Relaxed crystal structures

HgCr2Se4 (Fd-3m), relaxed in HSE06:
{"group": "Fd-3m", "origin": 2, "cell": {"a": 10.819}, "sites": [["Hg", "8a", 0.125, 0.125, 0.125], ["Cr", "16d", 0.5, 0.5, 0.5], ["Se", "32e", 0.2654, 0.2654, 0.2654]]}

CdCr2Te4 (Fd-3m), relaxed in r2SCANh:
{"group": "Fd-3m", "origin": 2, "cell": {"a": 11.675}, "sites": [["Cd", "8a", 0.125, 0.125, 0.125], ["Cr", "16d", 0.5, 0.5, 0.5], ["Te", "32e", 0.2637, 0.2637, 0.2637]]}

HgCr2Se4 (Imma), relaxed in r2SCAN:
{"group": "Imma", "cell": {"a": 7.554, "b": 15.342, "c": 10.963}, "sites": [["Cr", "4a", 0, 0, 0], ["Cr", "4e", 0, 0.25, 0.0069], ["Cr", "8g", 0.25, 0.1261, 0.25], ["Hg", "8h", 0, 0.124, 0.6282], ["Se", "4e", 0, 0.25, 0.2417], ["Se", "4e", 0, 0.25, 0.7825], ["Se", "8h", 0, 0.0185, 0.2333], ["Se", "16j", 0.2222, 0.125, 0.0194]]}

HgCr2Se4 (P63mc), relaxed in r2SCAN:
{"group": "P6_3mc", "cell": {"a": 7.592, "c": 12.505}, "sites": [["Cr", "6c", 0.1714, 0.8286, 0.25], ["Cr", "2b", "1/3", "2/3", 0.5187], ["Hg", "2b", "1/3", "2/3", 0.9302], ["Hg", "2a", 0, 0, 0.5389], ["Se", "2a", 0, 0, 0.3386], ["Se", "2b", "1/3", "2/3", 0.1461], ["Se", "6c", 0.4752, 0.5248, 0.377], ["Se", "6c", 0.1747, 0.8253, 0.6456]]}

ZnCr2Se4 (P63mc), relaxed in r2SCAN:
{"group": "P6_3mc", "cell": {"a": 7.431, "c": 12.154}, "sites": [["Cr", "6c", 0.1697, 0.8303, 0.25], ["Cr", "2b", "1/3", "2/3", 0.5149], ["Zn", "2b", "1/3", "2/3", 0.9365], ["Zn", "2a", 0, 0, 0.5436], ["Se", "2a", 0, 0, 0.3501], ["Se", "2b", "1/3", "2/3", 0.1388], ["Se", "6c", 0.4844, 0.5156, 0.3775], ["Se", "6c", 0.1676, 0.8324, 0.6356]]}

CdCr2Se4 (P63mc), relaxed in r2SCAN:
{"group": "P6_3mc", "cell": {"a": 7.591, "c": 12.46}, "sites": [["Cr", "6c", 0.1711, 0.8289, 0.25], ["Cr", "2b", "1/3", "2/3", 0.5165], ["Cd", "2b", "1/3", "2/3", 0.9334], ["Cd", "2a", 0, 0, 0.5417], ["Se", "2a", 0, 0, 0.3399], ["Se", "2b", "1/3", "2/3", 0.1455], ["Se", "6c", 0.4767, 0.5233, 0.3765], ["Se", "6c", 0.1743, 0.8257, 0.6438]]}

ZnCr2S4 (Imma), relaxed in r2SCAN:
{"group": "Imma", "cell": {"a": 7.03, "b": 14.227, "c": 10.031}, "sites": [["Cr", "4a", 0, 0, 0], ["Cr", "4e", 0, 0.25, 0.9926], ["Cr", "8g", 0.25, 0.1246, 0.25], ["Zn", "8h", 0, 0.1239, 0.6276], ["S", "4e", 0, 0.25, 0.2366], ["S", "4e", 0, 0.25, 0.7615], ["S", "8h", 0, 0.0127, 0.2402], ["S", "16j", 0.2316, 0.1245, 0.0109]]}
